Relaxed point defects in MnFe6Co5 (Cmmm)

Each is one defect in a periodic cell, named by the atoms that it adds and removes. Nearby atoms may have rearranged, and its site needn't be the most stable one. Unless it was free, the lattice is the bulk crystal's, which may come from another functional.

Si in place of one Mn atom (Co30Fe36Mn5Si, net moment 172 μB), relaxed in r2SCAN:
72
Lattice="-6.0412 -6.0451 5.6935 -6.0412 6.0451 5.6935 -6.0412 6.0451 -5.6935" pbc="T T T"
Co -8.051 4.031 -2.848
Fe -8.052 2.042 -1.435
Fe -4.023 2.042 -1.435
Fe -10.064 4.013 -1.435
Fe -6.038 4.012 -1.431
Fe -8.049 6.047 -1.449
Fe -10.064 8.081 -1.435
Si -12.079 0.002 0.001
Mn -8.057 0.002 0.001
Mn -4.017 0.002 0.001
Co -10.087 1.993 0.001
Co -6.038 2.007 0.001
Co -12.079 4.038 0.001
Co -8.056 4.035 0.001
Mn -10.064 6.047 0.001
Co -12.079 8.056 0.001
Co -8.056 8.059 0.001
Fe -12.079 2.045 1.447
Fe -8.052 2.042 1.437
Fe -4.023 2.042 1.437
Fe -10.064 4.013 1.438
Fe -6.038 4.012 1.433
Fe -10.064 8.081 1.438
Fe -12.079 10.049 1.447
Fe -10.064 0.002 1.453
Fe -6.038 0.002 1.454
Fe -2.011 0.002 1.453
Fe -12.079 6.047 1.452
Fe -8.049 6.047 1.452
Co -10.066 -2.014 2.846
Co -12.079 0.002 2.832
Co -8.056 0.002 2.844
Co -4.02 0.002 2.844
Co -14.092 2.018 2.846
Co -10.066 2.018 2.846
Co -12.079 4.025 2.846
Co -12.079 8.069 2.846
Co -6.038 -2.021 2.85
Co -6.038 2.024 2.85
Co -8.051 4.031 2.85
Co -14.097 6.047 2.852
Co -10.061 6.047 2.852
Fe -6.038 -4 4.249
Fe -10.068 0.002 4.245
Fe -6.038 0.002 4.244
Fe -6.038 4.004 4.249
Fe -16.105 6.047 4.243
Fe -12.079 6.047 4.242
Fe -8.052 6.047 4.243
Fe -8.053 -2.032 4.259
Fe -12.079 2.037 4.263
Fe -8.053 2.036 4.258
Fe -14.093 4.007 4.259
Fe -10.065 4.007 4.259
Co -8.03 -4.052 5.695
Co -10.061 -2.01 5.695
Mn -12.079 0.002 5.695
Mn -8.053 0.002 5.695
Co -10.061 2.014 5.695
Co -12.079 4.042 5.695
Co -16.128 4.056 5.695
Co -8.03 4.056 5.695
Fe -8.053 -2.032 7.131
Fe -10.068 0.002 7.145
Fe -12.079 2.037 7.127
Fe -8.053 2.036 7.131
Fe -14.093 4.007 7.131
Fe -10.065 4.007 7.131
Co -10.066 -2.014 8.544
Co -14.092 2.018 8.544
Co -10.066 2.018 8.544
Co -12.079 0.002 8.558

Si in place of one Fe atom (Co30Fe35Mn6Si, net moment 171.9 μB), relaxed in r2SCAN:
72
Lattice="-6.0412 -6.0451 5.6935 -6.0412 6.0451 5.6935 -6.0412 6.0451 -5.6935" pbc="T T T"
Co -8.055 4.028 -2.847
Co -4.027 4.028 -2.847
Co -6.041 6.045 -2.844
Fe -8.057 6.045 -1.454
Fe -8.056 2.044 -1.436
Fe -4.026 2.044 -1.436
Fe -10.065 4.01 -1.437
Fe -6.041 3.996 -1.443
Fe -10.065 8.08 -1.437
Mn -8.049 0 -0.001
Mn -4.033 0 -0.001
Co -10.068 2.002 0
Co -6.041 2.002 -0.001
Co -2.014 2.002 0
Co -8.057 4.044 0.002
Mn -10.085 6.045 0.012
Mn -6.041 6.045 -0.003
Co -8.057 8.046 0.002
Fe -12.082 2.037 1.44
Fe -8.055 2.04 1.438
Fe -4.028 2.04 1.438
Fe -10.076 4.005 1.437
Fe -6.041 4.003 1.438
Fe -10.076 8.085 1.437
Fe -12.082 10.053 1.44
Fe -10.067 0 1.454
Fe -6.041 0 1.458
Fe -2.016 0 1.454
Si -12.082 6.045 1.463
Fe -8.054 6.045 1.451
Co -6.041 -2.017 2.849
Co -8.055 0 2.848
Co -4.027 0 2.848
Co -14.096 2.017 2.847
Co -10.068 2.017 2.847
Co -6.041 2.017 2.849
Co -12.082 4.029 2.848
Co -8.056 4.026 2.846
Co -4.026 4.026 2.846
Co -14.093 6.045 2.842
Co -10.071 6.045 2.842
Co -6.041 6.045 2.846
Co -12.082 8.061 2.848
Fe -10.067 0 4.239
Fe -6.041 0 4.246
Fe -16.1 6.045 4.231
Fe -12.082 6.045 4.22
Fe -8.064 6.045 4.231
Fe -6.041 -3.999 4.258
Fe -8.059 -2.035 4.256
Fe -12.082 2.049 4.25
Fe -8.059 2.035 4.256
Fe -14.098 4.001 4.258
Fe -10.067 4.001 4.258
Fe -6.041 3.999 4.258
Co -10.066 -2.001 5.695
Co -6.041 -2.01 5.692
Mn -8.038 0 5.706
Co -10.066 2.001 5.695
Co -6.041 2.01 5.692
Co -16.109 4.043 5.694
Co -12.082 4.043 5.693
Co -8.055 4.043 5.694
Mn -6.041 6.045 5.689
Fe -8.048 -2.04 7.13
Fe -10.07 0 7.145
Fe -12.082 2.042 7.132
Fe -8.048 2.04 7.13
Fe -14.096 4.005 7.132
Fe -10.069 4.005 7.132
Co -14.098 2.019 8.539
Co -10.067 2.019 8.539

Si in place of one Co atom (Co29Fe36Mn6Si, net moment 172.9 μB), relaxed in r2SCAN:
72
Lattice="-6.0412 -6.0451 5.6935 -6.0412 6.0451 5.6935 -6.0412 6.0451 -5.6935" pbc="T T T"
Co -8.05 4.028 -2.847
Co -4.025 4.028 -2.846
Co -8.053 8.058 -2.839
Fe -10.049 4.002 -1.456
Fe -8.052 2.041 -1.437
Fe -4.024 2.041 -1.437
Fe -6.038 4.012 -1.432
Fe -8.062 6.043 -1.445
Fe -10.067 8.078 -1.431
Mn -12.079 0.005 0.001
Mn -8.059 0.006 0.001
Mn -4.017 0.006 0.001
Co -10.082 2.023 0.001
Co -6.038 2.009 0.001
Co -8.051 4.039 0.001
Si -12.078 4.137 0.002
Mn -10.119 5.998 0.001
Co -8.062 8.041 0.001
Co -12.079 8.06 0.001
Fe -6.038 0.004 1.444
Fe -12.079 2.036 1.446
Fe -8.052 2.041 1.439
Fe -4.024 2.041 1.439
Fe -6.038 4.012 1.435
Fe -8.062 6.044 1.447
Fe -10.067 8.078 1.434
Fe -12.079 10.052 1.438
Fe -10.066 0.002 1.458
Fe -2.01 0.002 1.458
Fe -10.049 4.002 1.458
Fe -12.079 6.083 1.495
Co -8.055 0.002 2.84
Co -4.021 0.002 2.84
Co -6.038 2.027 2.842
Co -12.079 4.031 2.839
Co -8.05 4.028 2.849
Co -4.025 4.028 2.849
Co -8.052 8.059 2.842
Co -6.038 -2.014 2.857
Co -12.079 0.002 2.85
Co -10.064 2.014 2.854
Co -14.096 6.047 2.856
Co -10.062 6.047 2.856
Co -12.079 8.072 2.854
Fe -8.067 -2.043 4.239
Fe -10.055 -0.002 4.249
Fe -6.038 0.038 4.202
Fe -16.107 6.047 4.238
Fe -8.051 6.047 4.238
Fe -6.038 -4.008 4.251
Fe -12.079 2.041 4.259
Fe -8.05 2.033 4.262
Fe -14.095 4.004 4.262
Fe -10.062 4.004 4.262
Fe -6.038 4.006 4.258
Fe -12.079 6.049 4.252
Co -8.035 -4.022 5.695
Co -10.065 -2.006 5.695
Mn -12.079 0.003 5.695
Mn -7.997 -0.047 5.695
Co -10.055 1.996 5.695
Co -16.108 4.042 5.695
Co -12.079 4.039 5.695
Co -8.05 4.042 5.695
Fe -10.055 -0.002 7.141
Fe -12.079 2.041 7.13
Fe -8.05 2.033 7.127
Fe -14.095 4.004 7.128
Fe -10.062 4.004 7.128
Fe -8.067 -2.043 7.151
Co -12.079 0.002 8.539
Co -10.064 2.014 8.535
